Relaxed structures from a DFT study of Ir(CH3C(O)CC(CH3)O)(CO)2 adsorbed on Ir(111)

They can include metastable forms and reference structures, such as a clean host or a free molecule. Learned potentials proposed many of the starting structures, and made any amorphous part.

A slab (C7H6Ir151O4), relaxed in rev-vdW-DF2 with the first 100 atoms held:
168
Lattice="13.643 0 0 -6.8215 11.8152 0 0 0 30" pbc="T T F"
Ir 1.364 0.788 6
Ir 4.093 0.788 6
Ir 6.821 0.788 6
Ir 9.55 0.788 6
Ir 12.279 0.788 6
Ir 0 3.151 6
Ir 2.729 3.151 6
Ir 5.457 3.151 6
Ir 8.186 3.151 6
Ir 10.914 3.151 6
Ir -1.364 5.514 6
Ir 1.364 5.514 6
Ir 4.093 5.514 6
Ir 6.822 5.514 6
Ir 9.55 5.514 6
Ir -2.729 7.877 6
Ir 0 7.877 6
Ir 2.729 7.877 6
Ir 5.457 7.877 6
Ir 8.186 7.877 6
Ir -4.093 10.24 6
Ir -1.364 10.24 6
Ir 1.364 10.24 6
Ir 4.093 10.24 6
Ir 6.822 10.24 6
Ir 0 0 8.228
Ir 2.729 0 8.228
Ir 5.457 0 8.228
Ir 8.186 0 8.228
Ir 10.914 0 8.228
Ir -1.364 2.363 8.228
Ir 1.364 2.363 8.228
Ir 4.093 2.363 8.228
Ir 6.822 2.363 8.228
Ir 9.55 2.363 8.228
Ir -2.729 4.726 8.228
Ir 0 4.726 8.228
Ir 2.729 4.726 8.228
Ir 5.457 4.726 8.228
Ir 8.186 4.726 8.228
Ir -4.093 7.089 8.228
Ir -1.364 7.089 8.228
Ir 1.364 7.089 8.228
Ir 4.093 7.089 8.228
Ir 6.821 7.089 8.228
Ir -5.457 9.452 8.228
Ir -2.729 9.452 8.228
Ir 0 9.452 8.228
Ir 2.729 9.452 8.228
Ir 5.457 9.452 8.228
Ir 0 1.575 10.456
Ir 2.729 1.575 10.456
Ir 5.457 1.575 10.456
Ir 8.186 1.575 10.456
Ir 10.914 1.575 10.456
Ir -1.364 3.938 10.456
Ir 1.364 3.938 10.456
Ir 4.093 3.938 10.456
Ir 6.822 3.938 10.456
Ir 9.55 3.938 10.456
Ir -2.729 6.301 10.456
Ir 0 6.301 10.456
Ir 2.729 6.301 10.456
Ir 5.457 6.301 10.456
Ir 8.186 6.301 10.456
Ir -4.093 8.665 10.456
Ir -1.364 8.665 10.456
Ir 1.364 8.665 10.456
Ir 4.093 8.665 10.456
Ir 6.821 8.665 10.456
Ir -5.457 11.027 10.456
Ir -2.729 11.027 10.456
Ir 0 11.027 10.456
Ir 2.729 11.027 10.456
Ir 5.457 11.027 10.456
Ir 1.364 0.788 12.684
Ir 4.093 0.788 12.684
Ir 6.821 0.788 12.684
Ir 9.55 0.788 12.684
Ir 12.279 0.788 12.684
Ir 0 3.151 12.684
Ir 2.729 3.151 12.684
Ir 5.457 3.151 12.684
Ir 8.186 3.151 12.684
Ir 10.914 3.151 12.684
Ir -1.364 5.514 12.684
Ir 1.364 5.514 12.684
Ir 4.093 5.514 12.684
Ir 6.822 5.514 12.684
Ir 9.55 5.514 12.684
Ir -2.729 7.877 12.684
Ir 0 7.877 12.684
Ir 2.729 7.877 12.684
Ir 5.457 7.877 12.684
Ir 8.186 7.877 12.684
Ir -4.093 10.24 12.684
Ir -1.364 10.24 12.684
Ir 1.364 10.24 12.684
Ir 4.093 10.24 12.684
Ir 6.822 10.24 12.684
Ir 0.008 0 14.894
Ir 2.744 -0.001 14.916
Ir 5.461 0.01 14.928
Ir 8.181 0.023 14.929
Ir 10.913 0.002 14.897
Ir 9.536 2.35 14.923
Ir -1.359 2.36 14.903
Ir 1.375 2.36 14.898
Ir 4.094 2.364 14.916
Ir 6.812 2.361 14.905
Ir 0.008 4.721 14.899
Ir 2.748 4.715 14.91
Ir 5.455 4.712 14.911
Ir 8.186 4.713 14.908
Ir 10.914 4.719 14.896
Ir -4.088 7.088 14.891
Ir -1.361 7.089 14.89
Ir 1.37 7.082 14.897
Ir 4.097 7.081 14.893
Ir 6.825 7.082 14.9
Ir -5.452 9.449 14.899
Ir 5.459 9.449 14.896
Ir -2.725 9.469 14.929
Ir 0.002 9.454 14.901
Ir 2.729 9.451 14.9
Ir 0.01 1.568 17.078
Ir 2.713 1.568 17.142
Ir 10.947 1.571 17.081
Ir -1.359 3.938 17.084
Ir 1.344 3.944 17.066
Ir 6.833 3.978 17.063
Ir 9.589 3.96 17.077
Ir -2.722 6.3 17.082
Ir 0.001 6.3 17.08
Ir 2.728 6.312 17.083
Ir 5.456 6.307 17.079
Ir 8.197 6.309 17.081
Ir -4.103 8.64 17.079
Ir -1.353 8.638 17.078
Ir 1.368 8.65 17.086
Ir 4.101 8.657 17.08
Ir 6.822 8.659 17.085
Ir -5.487 11.005 17.075
Ir 0.011 10.977 17.076
Ir 2.755 10.995 17.074
Ir 5.464 11.019 17.08
Ir 5.425 1.572 17.226
Ir 4.074 3.977 17.212
Ir -2.73 10.982 17.155
Ir 8.227 1.534 17.285
C 3.963 1.744 18.793
C 8.199 1.163 19.237
O -2.765 11.218 19.224
Ir 6.831 2.69 19.278
C 3.999 3.16 19.3
H 1.858 3.451 19.591
C 3.99 0.588 19.683
O 5.151 3.496 19.972
O 8.626 0.458 20.085
C 2.814 3.723 20.07
H 2.885 4.817 20.13
C 7.889 3.692 20.444
H 2.819 3.323 21.098
O 8.581 4.352 21.09
C 3.895 0.713 21.17
H 2.84 0.885 21.442
H 4.479 1.567 21.537
H -2.594 11.597 21.644

A slab (C7H6Ir151O4), relaxed in rev-vdW-DF2 with the first 100 atoms held:
168
Lattice="13.643 0 0 -6.8215 11.8152 0 0 0 30" pbc="T T F"
Ir 1.364 0.788 6
Ir 4.093 0.788 6
Ir 6.821 0.788 6
Ir 9.55 0.788 6
Ir 12.279 0.788 6
Ir 0 3.151 6
Ir 2.729 3.151 6
Ir 5.457 3.151 6
Ir 8.186 3.151 6
Ir 10.914 3.151 6
Ir -1.364 5.514 6
Ir 1.364 5.514 6
Ir 4.093 5.514 6
Ir 6.822 5.514 6
Ir 9.55 5.514 6
Ir -2.729 7.877 6
Ir 0 7.877 6
Ir 2.729 7.877 6
Ir 5.457 7.877 6
Ir 8.186 7.877 6
Ir -4.093 10.24 6
Ir -1.364 10.24 6
Ir 1.364 10.24 6
Ir 4.093 10.24 6
Ir 6.822 10.24 6
Ir 0 0 8.228
Ir 2.729 0 8.228
Ir 5.457 0 8.228
Ir 8.186 0 8.228
Ir 10.914 0 8.228
Ir -1.364 2.363 8.228
Ir 1.364 2.363 8.228
Ir 4.093 2.363 8.228
Ir 6.822 2.363 8.228
Ir 9.55 2.363 8.228
Ir -2.729 4.726 8.228
Ir 0 4.726 8.228
Ir 2.729 4.726 8.228
Ir 5.457 4.726 8.228
Ir 8.186 4.726 8.228
Ir -4.093 7.089 8.228
Ir -1.364 7.089 8.228
Ir 1.364 7.089 8.228
Ir 4.093 7.089 8.228
Ir 6.821 7.089 8.228
Ir -5.457 9.452 8.228
Ir -2.729 9.452 8.228
Ir 0 9.452 8.228
Ir 2.729 9.452 8.228
Ir 5.457 9.452 8.228
Ir 0 1.575 10.456
Ir 2.729 1.575 10.456
Ir 5.457 1.575 10.456
Ir 8.186 1.575 10.456
Ir 10.914 1.575 10.456
Ir -1.364 3.938 10.456
Ir 1.364 3.938 10.456
Ir 4.093 3.938 10.456
Ir 6.822 3.938 10.456
Ir 9.55 3.938 10.456
Ir -2.729 6.301 10.456
Ir 0 6.301 10.456
Ir 2.729 6.301 10.456
Ir 5.457 6.301 10.456
Ir 8.186 6.301 10.456
Ir -4.093 8.665 10.456
Ir -1.364 8.665 10.456
Ir 1.364 8.665 10.456
Ir 4.093 8.665 10.456
Ir 6.821 8.665 10.456
Ir -5.457 11.027 10.456
Ir -2.729 11.027 10.456
Ir 0 11.027 10.456
Ir 2.729 11.027 10.456
Ir 5.457 11.027 10.456
Ir 1.364 0.788 12.684
Ir 4.093 0.788 12.684
Ir 6.821 0.788 12.684
Ir 9.55 0.788 12.684
Ir 12.279 0.788 12.684
Ir 0 3.151 12.684
Ir 2.729 3.151 12.684
Ir 5.457 3.151 12.684
Ir 8.186 3.151 12.684
Ir 10.914 3.151 12.684
Ir -1.364 5.514 12.684
Ir 1.364 5.514 12.684
Ir 4.093 5.514 12.684
Ir 6.822 5.514 12.684
Ir 9.55 5.514 12.684
Ir -2.729 7.877 12.684
Ir 0 7.877 12.684
Ir 2.729 7.877 12.684
Ir 5.457 7.877 12.684
Ir 8.186 7.877 12.684
Ir -4.093 10.24 12.684
Ir -1.364 10.24 12.684
Ir 1.364 10.24 12.684
Ir 4.093 10.24 12.684
Ir 6.822 10.24 12.684
Ir -1.364 2.363 14.89
Ir 1.366 2.362 14.896
Ir 4.096 2.359 14.894
Ir 6.822 2.359 14.897
Ir 9.553 2.362 14.889
Ir -2.728 4.74 14.919
Ir -0.003 4.731 14.896
Ir 2.73 4.727 14.897
Ir 5.459 4.726 14.893
Ir 8.187 4.732 14.896
Ir -4.091 7.098 14.932
Ir -1.38 7.094 14.942
Ir 1.364 7.092 14.893
Ir 4.098 7.091 14.899
Ir 6.826 7.106 14.913
Ir -5.442 9.447 14.927
Ir -2.73 9.45 14.928
Ir 5.476 9.444 14.932
Ir -0.011 9.451 14.907
Ir 2.732 9.453 14.896
Ir -6.813 11.811 14.897
Ir -4.071 11.802 14.92
Ir -1.374 11.806 14.918
Ir 1.359 11.81 14.902
Ir 4.096 11.811 14.891
Ir -0.009 1.581 17.082
Ir 2.711 1.621 17.07
Ir 5.473 1.607 17.075
Ir 8.191 1.577 17.083
Ir 10.914 1.577 17.079
Ir -1.351 3.915 17.073
Ir 1.36 3.949 17.081
Ir 4.09 3.946 17.08
Ir 6.815 3.931 17.083
Ir 9.534 3.909 17.073
Ir 8.15 6.242 17.072
Ir -2.725 6.266 17.13
Ir 0.024 6.296 17.078
Ir 2.73 6.303 17.083
Ir 5.441 6.287 17.079
Ir -1.302 8.657 17.102
Ir 1.378 8.667 17.084
Ir 4.075 8.661 17.08
Ir 0.037 11.039 17.083
Ir 2.735 11.032 17.082
Ir 5.444 11.05 17.076
Ir -5.484 11.071 17.067
Ir -4.133 8.606 17.229
Ir 6.806 8.673 17.157
Ir -2.744 11.115 17.249
O -2.828 6.258 19.189
C -4.364 8.116 19.244
O 7.01 8.831 19.235
C -2.801 11.367 19.232
Ir -2.61 9.352 19.307
C -3.568 7.059 19.872
C 8.068 8.63 19.899
O 3.892 0.367 20.08
C -1.507 9.285 20.802
C -3.676 6.649 21.319
C 7.956 9.001 21.353
H 7.226 9.816 21.44
H 9.042 6.064 21.457
H -2.825 5.998 21.553
O -0.803 9.201 21.72
H -4.728 9.318 21.776
H 7.57 8.147 21.932
H -3.686 7.494 22.011

A slab (C7H6Ir151O4), relaxed in rev-vdW-DF2 with the first 100 atoms held:
168
Lattice="13.643 0 0 -6.8215 11.8152 0 0 0 30" pbc="T T F"
Ir 1.364 0.788 6
Ir 4.093 0.788 6
Ir 6.821 0.788 6
Ir 9.55 0.788 6
Ir 12.279 0.788 6
Ir 0 3.151 6
Ir 2.729 3.151 6
Ir 5.457 3.151 6
Ir 8.186 3.151 6
Ir 10.914 3.151 6
Ir -1.364 5.514 6
Ir 1.364 5.514 6
Ir 4.093 5.514 6
Ir 6.822 5.514 6
Ir 9.55 5.514 6
Ir -2.729 7.877 6
Ir 0 7.877 6
Ir 2.729 7.877 6
Ir 5.457 7.877 6
Ir 8.186 7.877 6
Ir -4.093 10.24 6
Ir -1.364 10.24 6
Ir 1.364 10.24 6
Ir 4.093 10.24 6
Ir 6.822 10.24 6
Ir 0 0 8.228
Ir 2.729 0 8.228
Ir 5.457 0 8.228
Ir 8.186 0 8.228
Ir 10.914 0 8.228
Ir -1.364 2.363 8.228
Ir 1.364 2.363 8.228
Ir 4.093 2.363 8.228
Ir 6.822 2.363 8.228
Ir 9.55 2.363 8.228
Ir -2.729 4.726 8.228
Ir 0 4.726 8.228
Ir 2.729 4.726 8.228
Ir 5.457 4.726 8.228
Ir 8.186 4.726 8.228
Ir -4.093 7.089 8.228
Ir -1.364 7.089 8.228
Ir 1.364 7.089 8.228
Ir 4.093 7.089 8.228
Ir 6.821 7.089 8.228
Ir -5.457 9.452 8.228
Ir -2.729 9.452 8.228
Ir 0 9.452 8.228
Ir 2.729 9.452 8.228
Ir 5.457 9.452 8.228
Ir 0 1.575 10.456
Ir 2.729 1.575 10.456
Ir 5.457 1.575 10.456
Ir 8.186 1.575 10.456
Ir 10.914 1.575 10.456
Ir -1.364 3.938 10.456
Ir 1.364 3.938 10.456
Ir 4.093 3.938 10.456
Ir 6.822 3.938 10.456
Ir 9.55 3.938 10.456
Ir -2.729 6.301 10.456
Ir 0 6.301 10.456
Ir 2.729 6.301 10.456
Ir 5.457 6.301 10.456
Ir 8.186 6.301 10.456
Ir -4.093 8.665 10.456
Ir -1.364 8.665 10.456
Ir 1.364 8.665 10.456
Ir 4.093 8.665 10.456
Ir 6.821 8.665 10.456
Ir -5.457 11.027 10.456
Ir -2.729 11.027 10.456
Ir 0 11.027 10.456
Ir 2.729 11.027 10.456
Ir 5.457 11.027 10.456
Ir 1.364 0.788 12.684
Ir 4.093 0.788 12.684
Ir 6.821 0.788 12.684
Ir 9.55 0.788 12.684
Ir 12.279 0.788 12.684
Ir 0 3.151 12.684
Ir 2.729 3.151 12.684
Ir 5.457 3.151 12.684
Ir 8.186 3.151 12.684
Ir 10.914 3.151 12.684
Ir -1.364 5.514 12.684
Ir 1.364 5.514 12.684
Ir 4.093 5.514 12.684
Ir 6.822 5.514 12.684
Ir 9.55 5.514 12.684
Ir -2.729 7.877 12.684
Ir 0 7.877 12.684
Ir 2.729 7.877 12.684
Ir 5.457 7.877 12.684
Ir 8.186 7.877 12.684
Ir -4.093 10.24 12.684
Ir -1.364 10.24 12.684
Ir 1.364 10.24 12.684
Ir 4.093 10.24 12.684
Ir 6.822 10.24 12.684
Ir 1.366 2.361 14.896
Ir 4.096 2.365 14.899
Ir 6.822 2.367 14.906
Ir 9.551 2.359 14.898
Ir 12.279 2.36 14.901
Ir -2.726 4.725 14.9
Ir 0.003 4.728 14.901
Ir 2.732 4.728 14.899
Ir 5.458 4.738 14.914
Ir 8.183 4.728 14.896
Ir -4.093 7.09 14.902
Ir -1.36 7.09 14.896
Ir 1.377 7.091 14.898
Ir 4.093 7.09 14.919
Ir 6.812 7.094 14.923
Ir 2.736 9.446 14.923
Ir 5.451 9.438 14.934
Ir 8.177 9.447 14.924
Ir -2.725 9.453 14.897
Ir 0.007 9.454 14.9
Ir -4.09 11.813 14.894
Ir -1.353 11.813 14.901
Ir 1.374 11.808 14.915
Ir 4.093 11.8 14.912
Ir 6.818 11.81 14.902
Ir 0.003 1.58 17.086
Ir 2.729 1.579 17.084
Ir 5.454 1.576 17.087
Ir 8.182 1.586 17.085
Ir 10.917 1.586 17.085
Ir -1.365 3.937 17.083
Ir 1.355 3.926 17.084
Ir 4.093 3.919 17.076
Ir 6.824 3.946 17.086
Ir 9.551 3.938 17.083
Ir -2.731 6.3 17.084
Ir -0.01 6.299 17.086
Ir 2.685 6.26 17.095
Ir 8.213 6.279 17.076
Ir 1.322 8.64 17.11
Ir -4.064 8.664 17.076
Ir -1.363 8.665 17.084
Ir 6.865 8.694 17.133
Ir -2.731 11.031 17.085
Ir -0.024 11.038 17.078
Ir -5.439 11.052 17.08
Ir 2.727 11.074 17.123
Ir 5.474 11.061 17.081
Ir 5.438 6.291 17.178
Ir 4.117 8.639 17.256
C 4.732 7.36 18.861
O 6.774 8.553 19.194
Ir 2.582 9.59 19.244
C 3.578 6.793 19.637
C 5.804 7.902 19.692
H 4.377 4.779 19.783
O 2.674 7.569 20.085
H 2.634 4.937 20.179
C 1.091 10.18 20.217
C 3.618 5.418 20.253
C 3.838 10.512 20.302
O 0.179 10.561 20.811
O 4.599 11.123 20.919
C 5.847 7.715 21.178
H 3.845 5.532 21.328
H 6.102 6.666 21.404
H 4.872 7.928 21.639
H 6.617 8.365 21.609
